Relaxed structures from a DFT study of these cases:
- an O vacancy with added H near the interface of HfO2 on Si(001)
- an O vacancy near the interface of HfO2 on Si(001)

They can include metastable forms and reference structures, such as a clean host or a free molecule. Learned potentials proposed many of the starting structures, and made any amorphous part.

A periodic cell (H5Hf39O89Si104, charge +1), relaxed in r2SCAN:
237
Lattice="10.8885 0 0 0 10.8885 0 -0.3885 -0.5417 31.6355" pbc="T T T"
O 1.194 4.209 0.213
O 1.336 9.42 0.166
Si 7.65 8.428 0.397
Si 5.358 10.731 0.429
Si 2.376 3.107 0.544
Si 0.125 10.5 0.453
Si 10.837 5.21 0.62
Si 7.417 3.206 0.714
Si 5.815 5.013 0.71
Si 2.372 8.258 0.701
Si 1.208 1.358 1.687
Si 9.308 9.507 1.747
Si 6.519 1.37 1.838
Si 9.29 4.048 1.91
Si 3.955 4.147 1.913
Si 6.682 6.834 1.887
Si 3.924 9.528 1.882
Si 1.1 6.779 1.951
Si 7.993 0.027 3.136
Si 2.546 0.057 3.175
Si 10.708 2.646 3.16
Si 5.28 8.163 3.238
Si 10.621 8.177 3.23
Si 5.204 2.703 3.28
Si 2.564 5.486 3.262
Si 8.046 5.506 3.285
Si 1.181 4.061 4.54
Si 1.157 9.562 4.533
Si 6.654 9.556 4.55
Si 9.344 1.348 4.564
Si 3.867 1.358 4.633
Si 6.623 4.104 4.575
Si 3.897 6.845 4.624
Si 9.37 6.829 4.672
Si 5.282 0.005 5.94
Si 10.698 0.006 5.94
Si 7.999 2.738 5.928
Si 2.52 8.213 5.94
Si 2.521 2.741 5.961
Si 10.755 5.439 5.953
Si 5.267 5.463 5.955
Si 7.983 8.207 5.961
Si 1.164 1.377 7.307
Si 6.637 1.377 7.313
Si 3.904 4.102 7.318
Si 9.368 4.094 7.299
Si 1.204 6.819 7.331
Si 6.63 6.84 7.311
Si 3.909 9.547 7.304
Si 9.35 9.543 7.332
Si 2.549 0.031 8.649
Si 8.016 5.481 8.643
Si 7.993 0.016 8.696
Si 5.274 2.744 8.674
Si 10.722 2.746 8.678
Si 2.571 5.466 8.702
Si 5.262 8.185 8.675
Si 10.711 8.178 8.688
Si 3.888 1.387 10.03
Si 9.371 1.388 10.038
Si 6.656 4.136 9.998
Si 1.208 9.554 10.018
Si 1.203 4.095 10.059
Si 3.944 6.821 10.065
Si 9.36 6.808 10.061
Si 6.61 9.541 10.06
Si 8.026 2.801 11.344
Si -0.132 0.037 11.384
Si 5.236 0.047 11.398
Si 2.553 2.73 11.438
Si -0.126 5.471 11.423
Si 5.319 5.455 11.418
Si 7.956 8.141 11.406
Si 2.567 8.2 11.376
Si 6.593 1.512 12.655
Si 9.363 9.537 12.656
Si 1.197 1.371 12.837
Si 3.953 4.088 12.771
Si 9.396 4.102 12.77
Si 1.289 6.816 12.768
Si 3.878 9.559 12.775
Si 6.644 6.781 12.863
Si 7.987 0.114 13.843
Si -0.162 8.188 14.006
Si 2.679 5.486 14.14
Si 5.196 8.159 14.132
Si 2.538 0 14.209
Si -0.142 2.776 14.183
Si 5.328 2.782 14.171
Si 8.063 5.401 14.2
Si 6.645 9.673 15.174
Si 9.223 1.374 15.356
Si 4.013 1.332 15.518
Si 1.285 4.173 15.505
Si 9.529 6.776 15.46
Si 1.126 9.46 15.501
Si 6.683 4.114 15.654
Si 3.981 6.796 15.682
Si 8.107 8.366 16.34
Si 10.294 -0.266 16.559
Si 2.693 2.78 16.739
Si 2.027 7.644 16.704
Si 5.541 0.046 16.799
Si 7.659 2.328 16.827
Si 0.39 5.9 16.824
Si 5.945 6.049 16.853
O 6.894 7.542 17.229
O 9.108 9.5 17.21
O 6.593 1.17 17.45
H 3.889 4.622 17.61
O 1.965 1.872 17.873
O 3.602 3.742 17.935
H 8.361 2.854 18.028
O 10.5 0.378 18.099
H 2.281 8.16 18.078
O 4.996 9.933 18.053
O -0.002 5.391 18.346
O 5.837 5.89 18.545
Hf 5.952 8.052 19.104
Hf 9.179 10.205 19.311
Hf 0.908 1.398 19.413
O 7.746 8.85 19.35
O 1.691 10.336 19.646
O 3.932 8.023 19.75
O 10.431 2.819 19.782
O 8.531 6.127 19.766
Hf 3.683 10.098 19.768
O 8.057 0.901 19.921
O 4.308 1.154 19.892
Hf 3.968 3.22 19.997
O 5.966 3.071 20.061
Hf 10.118 4.857 20.064
O 10.218 8.729 20.162
Hf 6.79 5.02 20.377
O 2.06 2.719 20.618
O 4.329 5.092 20.619
Hf 6.232 1.028 20.718
O 8.433 3.826 20.672
O 5.56 9.829 20.675
O 6.496 7.159 20.845
O 10.479 0.372 20.86
Hf 8.544 7.745 21.111
Hf 3.446 6.824 21.344
Hf 9.206 2.056 21.352
O 0.8 5.17 21.396
Hf 0.807 9.564 21.482
O 1.613 7.688 21.639
O 7.932 9.73 21.79
O 2.831 10.404 21.791
O 7.283 2.048 22.145
O 9.286 5.989 22.233
O 3.986 2.848 22.34
O 6.663 4.921 22.435
Hf 1.776 3.643 22.46
O 4.48 7.872 22.497
O -0.185 2.791 22.59
O 10.146 8.357 22.556
O 5.471 0.411 22.677
Hf 6.019 9.1 22.732
Hf 0.264 6.58 22.947
O 3.176 5.359 22.98
Hf 3.53 0.74 23.187
O 7.635 7.831 23.209
O 9.112 0.859 23.351
Hf 5.056 4.246 23.503
O 0.414 10.245 23.527
O 1.938 1.883 23.554
Hf 8.988 9.687 23.609
Hf 7.855 5.922 23.931
Hf 7.064 1.33 24.004
O 0.922 4.878 24.052
Hf 0.09 1.377 24.164
O 7.052 10.247 24.268
O 1.591 7.537 24.384
O 3.082 10.203 24.509
O 5.714 5.892 24.553
O 6.17 3.028 24.664
O 9.926 6.534 24.749
O 5.177 8.667 24.806
Hf 2.664 5.853 25.01
O 8.536 4.33 25.119
O 3.67 4.006 25.169
O 4.652 1.133 25.262
Hf 1.432 9.378 25.381
O 0.3 2.782 25.552
O 9.08 9.499 25.615
O 8.208 1.417 25.739
Hf 10.494 4.702 25.757
O 7.649 6.941 25.765
O 0.708 0.329 25.875
Hf 4.548 10.154 26.03
Hf 5.698 7.217 26.102
O 1.392 5.559 26.534
O 3.663 6.804 26.469
Hf 4.402 2.739 26.573
Hf 9.352 7.656 26.575
Hf 7.662 3.258 26.716
O 5.805 4.214 26.895
O 0.35 8.439 26.893
O 2.904 9.388 26.909
O 6.254 9.277 27.026
Hf 7.952 -0.183 27.139
O 9.675 3.277 27.299
Hf 0.408 1.745 27.419
O 2.477 2.64 27.407
O 9.82 5.866 27.444
O 6.588 1.615 27.511
O 4.312 0.375 27.941
O 9.726 0.409 27.892
Hf 2.222 6.668 28.119
O 6.172 6.782 28.115
O 8.77 8.813 28.158
O 1.319 0.163 28.617
O 7.729 4.196 28.649
O 3.591 5.334 28.722
O 4.687 2.965 28.809
Hf -0.169 9.668 28.78
Hf 5.789 4.923 28.859
Hf 9.981 4.533 28.997
Hf 3.057 9.9 28.968
O 6.981 -0.297 29.124
O 0.448 2.95 29.092
O 1.085 5.365 29.133
O 1.617 8.435 29.121
Hf 2.425 3.639 29.182
O 4.473 8.545 29.192
Hf 6.474 8.552 29.188
Hf 5.571 1.159 29.266
O 7.555 7.426 30.498
O 4.389 -0.024 30.623
O 10.103 10.186 30.559
O 2.728 2.425 30.723
H 7.175 2.308 30.844
O 5.384 4.909 30.777
O 9.704 5.076 30.868
H 2.631 7.038 31.174
O 6.114 9.079 31.518

A periodic cell (H5Hf39O89Si104, charge +3), relaxed in HSE06:
237
Lattice="10.8885 0 0 0 10.8885 0 -0.3885 -0.5417 31.6355" pbc="T T T"
O 1.19 4.211 0.238
O 1.338 9.436 0.191
Si 7.645 8.435 0.414
Si 5.355 10.729 0.446
Si 0.126 10.512 0.469
Si 2.37 3.112 0.564
Si 10.836 5.214 0.63
Si 7.414 3.213 0.745
Si 5.815 5.013 0.725
Si 2.366 8.27 0.724
Si 1.203 1.367 1.705
Si 9.305 9.517 1.755
Si 6.514 1.374 1.854
Si 9.288 4.058 1.922
Si 3.953 4.153 1.925
Si 6.677 6.841 1.895
Si 3.918 9.537 1.901
Si 1.094 6.785 1.962
Si 7.993 0.036 3.14
Si 2.543 0.07 3.184
Si 10.706 2.656 3.167
Si 5.278 8.169 3.244
Si 10.614 8.186 3.233
Si 5.199 2.709 3.285
Si 2.564 5.496 3.265
Si 8.043 5.518 3.287
Si 1.18 4.07 4.537
Si 1.154 9.571 4.528
Si 6.653 9.564 4.547
Si 3.863 1.369 4.638
Si 9.341 1.358 4.563
Si 6.621 4.115 4.569
Si 3.896 6.854 4.625
Si 9.366 6.84 4.672
Si 5.282 0.015 5.93
Si 10.698 0.016 5.93
Si 7.996 2.751 5.916
Si 10.754 5.449 5.942
Si 5.267 5.473 5.948
Si 2.518 8.225 5.929
Si 2.518 2.752 5.957
Si 7.98 8.218 5.955
Si 1.161 1.388 7.296
Si 6.635 1.39 7.293
Si 3.903 4.113 7.304
Si 9.366 4.105 7.282
Si 1.202 6.83 7.311
Si 6.628 6.852 7.301
Si 3.906 9.559 7.287
Si 9.349 9.556 7.316
Si 2.55 0.04 8.63
Si 8.018 5.491 8.623
Si 7.993 0.034 8.67
Si 5.274 2.754 8.654
Si 10.716 2.759 8.657
Si 2.57 5.479 8.679
Si 5.26 8.204 8.656
Si 10.713 8.191 8.661
Si 3.891 1.396 10.008
Si 9.367 1.4 10.014
Si 1.2 4.106 10.029
Si 6.658 4.144 9.975
Si 3.94 6.838 10.037
Si 9.367 6.821 10.029
Si 1.205 9.565 9.99
Si 6.608 9.569 10.03
Si 8.024 2.807 11.329
Si -0.131 0.052 11.354
Si 5.242 0.065 11.386
Si 2.548 2.738 11.404
Si -0.126 5.483 11.395
Si 5.316 5.467 11.379
Si 2.564 8.216 11.351
Si 7.964 8.168 11.36
Si 9.361 9.557 12.62
Si 6.606 1.519 12.66
Si 3.947 4.103 12.725
Si 9.405 4.105 12.738
Si 1.269 6.846 12.741
Si 3.871 9.579 12.747
Si 1.196 1.384 12.806
Si 6.645 6.808 12.795
Si 7.999 0.12 13.847
Si -0.168 8.216 13.987
Si 8.08 5.438 14.13
Si 2.681 5.486 14.109
Si 5.215 8.196 14.079
Si 2.543 0.019 14.195
Si -0.139 2.786 14.166
Si 5.299 2.822 14.159
Si 6.649 9.679 15.171
Si 9.246 1.385 15.352
Si 9.52 6.791 15.424
Si 4.005 1.355 15.52
Si 1.283 4.191 15.488
Si 1.128 9.476 15.484
Si 6.716 4.162 15.594
Si 3.964 6.854 15.611
Si 8.091 8.351 16.346
Si 10.276 -0.282 16.599
Si 2.013 7.671 16.715
Si 5.534 0.054 16.804
Si 7.68 2.371 16.823
Si 2.68 2.8 16.777
Si 0.353 5.903 16.826
Si 5.892 6.03 16.893
O 6.84 7.469 17.141
O 9.093 9.479 17.196
O 6.596 1.211 17.365
O 1.859 1.865 17.797
H 3.9 4.582 17.761
H 8.348 2.894 18.038
O 3.571 3.706 18.002
O 10.464 0.345 18.125
H 2.259 8.102 18.111
O 5.006 9.957 18.054
O 0.005 5.415 18.345
O 5.76 5.873 18.537
Hf 5.938 8.051 19.133
O 7.749 8.803 19.289
Hf 0.899 1.402 19.42
Hf 9.157 10.188 19.362
O 1.699 10.348 19.644
O 8.511 6.094 19.749
O 10.424 2.822 19.778
O 3.927 8.031 19.751
Hf 3.681 10.106 19.826
O 8.053 0.909 19.908
O 4.327 1.147 19.904
O 5.984 3.061 20.079
Hf 3.986 3.206 20.128
Hf 10.11 4.855 20.084
O 10.225 8.711 20.162
Hf 6.797 4.996 20.425
O 2.048 2.695 20.611
O 4.353 5.105 20.631
Hf 6.245 1.013 20.735
O 8.449 3.82 20.71
O 5.59 9.811 20.665
O 6.498 7.145 20.831
O 10.481 0.367 20.85
Hf 8.56 7.719 21.114
Hf 9.215 2.042 21.367
O 0.805 5.158 21.397
Hf 3.455 6.82 21.374
Hf 0.809 9.547 21.489
O 1.622 7.68 21.639
O 7.987 9.708 21.731
O 2.844 10.389 21.798
O 7.301 2.02 22.15
O 9.307 5.988 22.195
O 3.985 2.872 22.315
Hf 1.751 3.639 22.479
O 6.672 4.918 22.453
O 4.492 7.881 22.5
O -0.176 2.776 22.59
O 10.164 8.344 22.552
O 5.467 0.401 22.673
Hf 6.039 9.085 22.737
O 3.175 5.365 22.988
Hf 0.273 6.573 22.958
Hf 3.536 0.714 23.229
O 7.654 7.821 23.178
O 9.13 0.854 23.36
O 1.952 1.872 23.548
Hf 5.06 4.252 23.544
O 0.418 10.235 23.517
Hf 9.008 9.675 23.606
Hf 7.081 1.317 24.016
Hf 7.869 5.917 23.958
O 0.924 4.864 24.055
Hf 0.107 1.361 24.176
O 7.082 10.229 24.212
O 1.583 7.524 24.39
O 3.083 10.177 24.519
O 6.162 3.004 24.647
O 5.741 5.884 24.567
O 9.917 6.509 24.737
O 5.202 8.674 24.812
Hf 2.657 5.844 25.028
O 8.531 4.316 25.132
O 3.678 4.002 25.174
O 4.643 1.115 25.271
Hf 1.43 9.362 25.405
O 0.3 2.767 25.558
O 9.095 9.48 25.602
O 8.188 1.39 25.752
Hf 10.489 4.685 25.771
O 7.656 6.952 25.758
O 0.715 0.317 25.872
Hf 5.708 7.22 26.118
Hf 4.544 10.14 26.052
O 1.391 5.555 26.541
O 3.668 6.801 26.466
Hf 4.391 2.724 26.598
Hf 9.361 7.652 26.584
Hf 7.668 3.241 26.746
O 5.807 4.178 26.907
O 0.352 8.427 26.903
O 2.9 9.383 26.919
O 6.254 9.264 27.035
Hf 7.962 -0.195 27.18
O 9.685 3.273 27.303
Hf 0.417 1.733 27.433
O 2.478 2.634 27.421
O 9.82 5.854 27.442
O 6.616 1.597 27.55
O 9.738 0.4 27.903
O 4.321 0.362 27.952
Hf 2.228 6.657 28.134
O 6.173 6.766 28.12
O 8.784 8.814 28.158
O 1.323 0.151 28.622
O 7.731 4.183 28.654
O 3.593 5.316 28.723
O 4.688 2.943 28.817
Hf -0.162 9.662 28.805
Hf 5.785 4.904 28.871
Hf 9.985 4.529 29.008
Hf 3.058 9.893 28.984
O 6.979 -0.322 29.138
O 0.45 2.947 29.093
O 1.091 5.355 29.138
O 1.62 8.429 29.128
Hf 2.421 3.631 29.202
O 4.464 8.53 29.192
Hf 6.458 8.536 29.206
Hf 5.579 1.143 29.283
O 7.545 7.431 30.517
O 4.391 -0.035 30.634
O 10.113 10.197 30.575
O 2.719 2.429 30.747
O 5.387 4.886 30.787
H 7.177 2.312 30.878
O 9.713 5.072 30.875
H 2.628 7.056 31.198
O 6.104 9.076 31.54

A periodic cell (H5Hf39O89Si104, charge +2, net moment 1 μB), relaxed in HSE06:
237
Lattice="10.8885 0 0 0 10.8885 0 -0.3885 -0.5417 31.6355" pbc="T T T"
O 1.187 4.205 0.243
O 1.337 9.428 0.191
Si 7.643 8.433 0.413
Si 5.355 10.73 0.444
Si 0.126 10.506 0.466
Si 2.37 3.108 0.565
Si 10.835 5.209 0.633
Si 7.414 3.209 0.748
Si 5.815 5.01 0.726
Si 2.366 8.264 0.726
Si 1.203 1.36 1.705
Si 9.305 9.512 1.756
Si 6.513 1.369 1.857
Si 3.953 4.148 1.927
Si 9.287 4.054 1.926
Si 6.677 6.837 1.897
Si 3.919 9.534 1.901
Si 1.094 6.78 1.965
Si 7.992 0.029 3.144
Si 2.542 0.063 3.187
Si 10.705 2.649 3.17
Si 5.277 8.165 3.247
Si 10.613 8.18 3.236
Si 5.198 2.703 3.289
Si 2.562 5.489 3.269
Si 8.041 5.512 3.291
Si 1.18 4.063 4.542
Si 1.152 9.564 4.533
Si 3.862 1.362 4.642
Si 9.34 1.351 4.567
Si 6.62 4.107 4.574
Si 3.895 6.847 4.628
Si 6.652 9.557 4.552
Si 9.365 6.833 4.676
Si 5.28 0.007 5.936
Si 10.695 0.008 5.936
Si 7.994 2.742 5.923
Si 10.752 5.441 5.948
Si 2.515 8.216 5.936
Si 2.517 2.744 5.962
Si 5.265 5.465 5.953
Si 7.979 8.211 5.96
Si 1.16 1.379 7.301
Si 6.634 1.38 7.303
Si 3.901 4.105 7.312
Si 9.364 4.096 7.289
Si 1.2 6.821 7.321
Si 6.626 6.843 7.305
Si 3.905 9.55 7.294
Si 9.347 9.547 7.324
Si 2.548 0.032 8.636
Si 8.015 5.483 8.63
Si 7.99 0.022 8.682
Si 5.272 2.746 8.662
Si 10.716 2.749 8.665
Si 2.568 5.469 8.69
Si 5.258 8.191 8.663
Si 10.709 8.181 8.672
Si 3.888 1.387 10.015
Si 9.367 1.391 10.022
Si 1.198 4.096 10.04
Si 6.656 4.136 9.982
Si 3.94 6.826 10.048
Si 9.361 6.81 10.041
Si 1.204 9.555 9.999
Si 6.606 9.55 10.041
Si 8.025 2.801 11.331
Si -0.134 0.039 11.362
Si 5.237 0.051 11.386
Si 2.548 2.73 11.415
Si -0.129 5.472 11.405
Si 5.316 5.456 11.394
Si 7.954 8.147 11.378
Si 2.564 8.206 11.358
Si 6.598 1.512 12.647
Si 9.357 9.542 12.627
Si 3.948 4.09 12.74
Si 1.276 6.827 12.746
Si 1.194 1.373 12.812
Si 9.398 4.1 12.75
Si 6.639 6.789 12.826
Si 3.873 9.566 12.755
Si 7.991 0.112 13.834
Si -0.17 8.198 13.986
Si 2.682 5.484 14.116
Si 5.199 8.171 14.101
Si 2.537 0.005 14.194
Si -0.141 2.776 14.165
Si 5.313 2.798 14.157
Si 8.061 5.41 14.163
Si 6.645 9.669 15.161
Si 9.235 1.372 15.34
Si 9.518 6.779 15.429
Si 4.009 1.339 15.508
Si 1.288 4.175 15.483
Si 1.123 9.46 15.48
Si 6.688 4.134 15.621
Si 3.976 6.816 15.64
Si 8.099 8.361 16.338
Si 10.284 -0.279 16.57
Si 2.017 7.648 16.688
Si 5.537 0.046 16.794
Si 7.667 2.342 16.802
Si 2.693 2.789 16.754
Si 0.369 5.895 16.806
Si 5.929 6.053 16.858
O 6.873 7.53 17.199
O 9.098 9.49 17.199
O 6.597 1.184 17.391
H 3.94 4.564 17.664
O 1.907 1.865 17.82
H 8.356 2.865 18.008
O 3.589 3.711 17.969
O 10.489 0.355 18.102
H 2.263 8.111 18.077
O 5.002 9.952 18.055
O 0 5.399 18.325
O 5.815 5.892 18.53
Hf 5.952 8.053 19.116
O 7.752 8.834 19.335
Hf 9.174 10.2 19.329
Hf 0.907 1.402 19.407
O 1.703 10.349 19.649
O 3.935 8.037 19.748
O 10.429 2.82 19.77
O 8.535 6.119 19.766
Hf 3.691 10.11 19.802
O 8.059 0.903 19.914
O 4.323 1.159 19.904
O 5.979 3.074 20.078
Hf 3.983 3.222 20.073
Hf 10.121 4.857 20.055
O 10.221 8.729 20.169
Hf 6.802 5.016 20.4
O 2.053 2.717 20.604
O 4.343 5.112 20.622
Hf 6.244 1.026 20.73
O 8.451 3.83 20.686
O 5.577 9.832 20.678
O 10.484 0.375 20.846
O 6.503 7.15 20.833
Hf 8.55 7.741 21.12
Hf 9.216 2.053 21.351
O 0.788 5.17 21.395
Hf 3.455 6.834 21.358
Hf 0.809 9.56 21.486
O 1.617 7.689 21.64
O 7.953 9.724 21.777
O 2.84 10.405 21.797
O 7.304 2.035 22.143
O 9.285 6.002 22.235
O 3.979 2.876 22.316
O 6.668 4.926 22.443
Hf 1.758 3.647 22.462
O 4.493 7.885 22.496
O -0.176 2.781 22.584
O 10.154 8.36 22.558
O 5.47 0.423 22.681
Hf 6.03 9.104 22.744
O 3.172 5.371 22.98
Hf 0.262 6.583 22.955
Hf 3.533 0.736 23.209
O 7.64 7.834 23.201
O 9.126 0.86 23.362
O 1.949 1.89 23.549
Hf 5.058 4.26 23.52
O 0.42 10.245 23.523
Hf 8.993 9.686 23.615
Hf 7.863 5.924 23.948
Hf 7.079 1.333 24.009
O 0.922 4.876 24.052
Hf 0.104 1.373 24.168
O 7.064 10.249 24.245
O 1.584 7.536 24.388
O 3.086 10.2 24.516
O 6.16 3.019 24.642
O 5.729 5.891 24.562
O 9.923 6.524 24.752
O 5.189 8.674 24.814
Hf 2.656 5.855 25.016
O 8.534 4.327 25.134
O 3.675 4.014 25.169
O 4.64 1.133 25.279
Hf 1.435 9.376 25.393
O 0.295 2.776 25.555
O 9.077 9.491 25.614
O 8.191 1.407 25.75
Hf 10.491 4.696 25.767
O 7.652 6.949 25.766
O 0.714 0.329 25.87
Hf 4.548 10.152 26.043
Hf 5.704 7.221 26.114
O 1.393 5.563 26.538
O 3.665 6.802 26.467
Hf 4.388 2.741 26.583
Hf 9.358 7.655 26.581
Hf 7.67 3.248 26.74
O 5.811 4.186 26.906
O 0.346 8.449 26.894
O 2.905 9.388 26.912
O 6.252 9.267 27.036
Hf 7.959 -0.191 27.168
O 9.686 3.281 27.305
Hf 0.414 1.739 27.426
O 2.476 2.639 27.416
O 9.825 5.863 27.448
O 6.62 1.602 27.55
O 9.736 0.405 27.899
O 4.322 0.361 27.952
Hf 2.232 6.656 28.127
O 6.168 6.769 28.122
O 8.782 8.816 28.161
O 1.323 0.154 28.618
O 7.733 4.188 28.656
O 3.595 5.317 28.724
O 4.686 2.947 28.813
Hf -0.164 9.666 28.793
Hf 5.787 4.906 28.871
Hf 9.989 4.532 29.007
Hf 3.058 9.893 28.974
O 6.978 -0.319 29.137
O 0.451 2.947 29.093
O 1.096 5.353 29.137
O 1.62 8.427 29.118
Hf 2.424 3.63 29.198
O 4.465 8.533 29.196
Hf 6.461 8.54 29.201
Hf 5.578 1.145 29.275
O 7.542 7.431 30.517
O 4.393 -0.032 30.635
O 10.118 10.192 30.572
O 2.718 2.429 30.747
O 5.388 4.882 30.788
H 7.178 2.309 30.881
O 9.715 5.07 30.877
H 2.627 7.05 31.199
O 6.105 9.077 31.542

A periodic cell (H5Hf39O89Si104, net moment 1 μB), relaxed in HSE06:
237
Lattice="10.8885 0 0 0 10.8885 0 -0.3885 -0.5417 31.6355" pbc="T T T"
O 1.323 9.341 0.184
O 1.18 4.131 0.305
Si 7.635 8.386 0.399
Si 0.161 10.477 0.408
Si 5.365 10.714 0.44
Si 2.401 3.068 0.557
Si 5.829 4.966 0.738
Si 10.866 5.182 0.662
Si 2.386 8.216 0.709
Si 7.439 3.175 0.768
Si 1.231 1.308 1.688
Si 9.324 9.477 1.702
Si 6.53 1.331 1.865
Si 9.299 4.025 1.937
Si 3.971 4.1 1.938
Si 6.689 6.793 1.902
Si 3.925 9.502 1.885
Si 1.133 6.739 1.981
Si 8.01 -0.026 3.12
Si 10.719 2.596 3.148
Si 2.545 0.01 3.181
Si 5.273 8.12 3.231
Si 10.618 8.145 3.206
Si 5.207 2.651 3.293
Si 2.58 5.434 3.28
Si 8.042 5.468 3.299
Si 9.348 1.299 4.544
Si 1.181 4.006 4.53
Si 1.149 9.515 4.519
Si 6.658 9.508 4.528
Si 3.863 1.307 4.632
Si 6.62 4.058 4.573
Si 3.904 6.8 4.625
Si 9.373 6.798 4.658
Si 5.28 -0.053 5.916
Si 10.691 -0.046 5.92
Si 2.51 2.683 5.95
Si 7.993 2.681 5.903
Si 5.259 5.408 5.949
Si 10.747 5.389 5.924
Si 2.507 8.16 5.917
Si 7.975 8.16 5.943
Si 1.149 1.32 7.287
Si 6.628 1.322 7.28
Si 3.886 4.043 7.299
Si 9.355 4.042 7.262
Si 1.191 6.763 7.298
Si 6.622 6.787 7.286
Si 3.899 9.49 7.268
Si 9.34 9.496 7.305
Si 2.537 -0.037 8.611
Si 5.256 2.676 8.64
Si 10.693 2.69 8.64
Si 8 5.418 8.605
Si 5.24 8.123 8.637
Si 10.696 8.118 8.646
Si 7.976 -0.036 8.66
Si 2.542 5.402 8.671
Si 3.871 1.311 9.992
Si 9.34 1.34 10.002
Si 1.163 4.033 10.021
Si 6.632 4.072 9.954
Si 9.342 6.749 10.008
Si 3.919 6.753 10.019
Si 1.195 9.485 9.972
Si 6.589 9.484 10.005
Si 10.738 -0.022 11.316
Si 7.979 2.738 11.319
Si 2.541 8.118 11.337
Si 7.929 8.079 11.341
Si 5.214 -0.043 11.36
Si 2.522 2.659 11.374
Si 5.287 5.382 11.366
Si 10.706 5.402 11.386
Si 6.553 1.424 12.622
Si 9.336 9.483 12.567
Si 3.914 4.012 12.706
Si 9.324 4.054 12.745
Si 1.23 6.748 12.719
Si 3.868 9.453 12.733
Si 1.17 1.306 12.769
Si 6.609 6.72 12.785
Si 7.972 0.04 13.786
Si 10.674 8.136 13.936
Si 2.525 -0.087 14.127
Si 5.229 2.689 14.137
Si 10.707 2.721 14.105
Si 2.637 5.381 14.093
Si 5.204 8.079 14.109
Si 7.979 5.363 14.181
Si 6.668 9.589 15.127
Si 9.225 1.317 15.276
Si 9.452 6.764 15.391
Si 1.107 9.404 15.403
Si 3.925 1.224 15.511
Si 1.236 4.065 15.465
Si 6.569 4.031 15.587
Si 3.925 6.713 15.607
Si 8.117 8.364 16.414
Si 10.342 -0.267 16.54
Si 1.978 7.596 16.619
Si 5.537 -0.029 16.732
Si 7.658 2.293 16.747
Si 2.366 2.44 16.728
Si 0.32 5.852 16.693
Si 5.196 5.28 17.099
O 9.183 9.505 17.178
O 6.6 1.12 17.279
O 6.984 7.699 17.324
H 4.154 4.257 17.487
H 8.356 2.823 17.942
O 10.596 0.426 18.014
H 2.169 8.015 18.026
O 5.003 9.905 17.967
O -0.03 5.419 18.206
O 2.529 2.494 18.379
O 5.79 5.811 18.546
Hf 6 8.008 19.05
Hf 9.252 10.24 19.292
Hf 1.036 1.429 19.43
O 7.746 8.983 19.42
O 1.707 10.338 19.515
O 3.922 7.896 19.582
Hf 3.697 10 19.715
O 10.602 2.85 19.767
O 8.102 0.893 19.887
O 8.601 6.162 19.868
O 4.354 1.053 19.99
O 5.972 3.031 20.025
Hf 10.129 4.868 19.962
Hf 3.951 3.16 20.253
O 10.136 8.769 20.303
O 2.507 4.579 20.513
Hf 6.843 4.966 20.459
O 8.523 3.779 20.64
O 5.51 9.721 20.627
O 10.528 0.407 20.752
Hf 6.27 0.871 20.796
O 6.543 7.136 20.763
O 2.1 1.988 21.062
O 4.833 5.068 21.072
Hf 3.348 6.624 21.147
Hf 8.406 7.862 21.177
Hf 9.229 2.017 21.368
O 0.356 5.291 21.544
Hf 0.866 9.599 21.473
O 1.53 7.662 21.581
O 2.948 10.078 21.631
O 7.623 9.916 21.902
O 7.331 1.938 22.189
O 4.058 2.884 22.27
Hf 1.668 3.828 22.296
O 4.43 7.679 22.335
O 9.156 6.368 22.432
O 6.921 4.946 22.508
O -0.212 2.834 22.553
O 5.256 0.466 22.659
Hf 3.205 0.869 22.747
O 10.197 8.754 22.843
Hf 5.716 9.11 22.768
O 3.053 5.452 22.945
Hf 0.175 6.784 23.004
Hf 5.034 4.546 23.237
O 1.092 -0.231 23.261
O 7.44 7.979 23.254
O 9.253 0.771 23.391
O 2.047 2.266 23.674
Hf 8.631 9.77 23.724
Hf 7.858 6.02 24.028
Hf 0.222 1.492 24.088
Hf 6.783 1.499 24.101
O 0.881 5.059 24.064
O 5.991 3.256 24.418
O 1.647 7.743 24.353
O 6.693 10.367 24.444
O 3.32 -0.249 24.494
O 5.757 6.005 24.523
O 9.953 6.664 24.848
O 4.994 8.596 24.766
Hf 2.631 6.009 24.957
O 3.686 4.263 25.097
O 8.568 4.432 25.229
Hf 1.675 9.593 25.27
O 0.266 2.87 25.545
O 5.137 1.343 25.602
O 8.882 9.621 25.711
O 0.746 0.416 25.791
O 8.002 1.523 25.766
Hf 10.536 4.814 25.777
O 7.674 7.054 25.851
Hf 4.804 10.28 25.9
Hf 5.7 7.262 26.113
Hf 4.402 3.01 26.406
O 3.68 6.842 26.496
O 1.433 5.674 26.555
Hf 9.435 7.78 26.576
O 0.365 8.73 26.735
O 3.073 9.503 26.786
Hf 7.824 3.292 26.861
O 5.963 4.181 26.916
O 6.243 9.194 27.06
Hf 8.04 -0.133 27.319
O 2.536 2.702 27.35
Hf 0.507 1.834 27.362
O 9.803 3.396 27.363
O 9.921 6 27.519
O 4.527 0.315 27.95
O 9.848 0.504 27.867
O 7.131 1.697 28.031
Hf 2.364 6.667 28.129
O 6.135 6.73 28.127
O 8.929 8.911 28.217
O 1.458 0.225 28.553
O 7.849 4.324 28.747
O 3.702 5.282 28.683
Hf -0.046 9.731 28.696
O 4.758 2.943 28.781
Hf 3.144 9.936 28.804
Hf 5.878 4.882 28.898
Hf 10.12 4.632 29.028
O 1.665 8.466 28.995
O 0.558 2.984 29.089
O 6.961 -0.45 29.192
Hf 2.531 3.619 29.168
O 1.233 5.367 29.191
O 4.392 8.446 29.249
Hf 6.371 8.481 29.187
Hf 5.668 1.16 29.284
O 7.486 7.368 30.51
O 10.233 10.244 30.525
O 4.455 -0.024 30.658
O 2.775 2.438 30.762
O 5.378 4.841 30.814
H 7.262 2.292 30.925
O 9.791 5.112 30.921
H 2.647 6.996 31.19
O 6.091 9.024 31.604
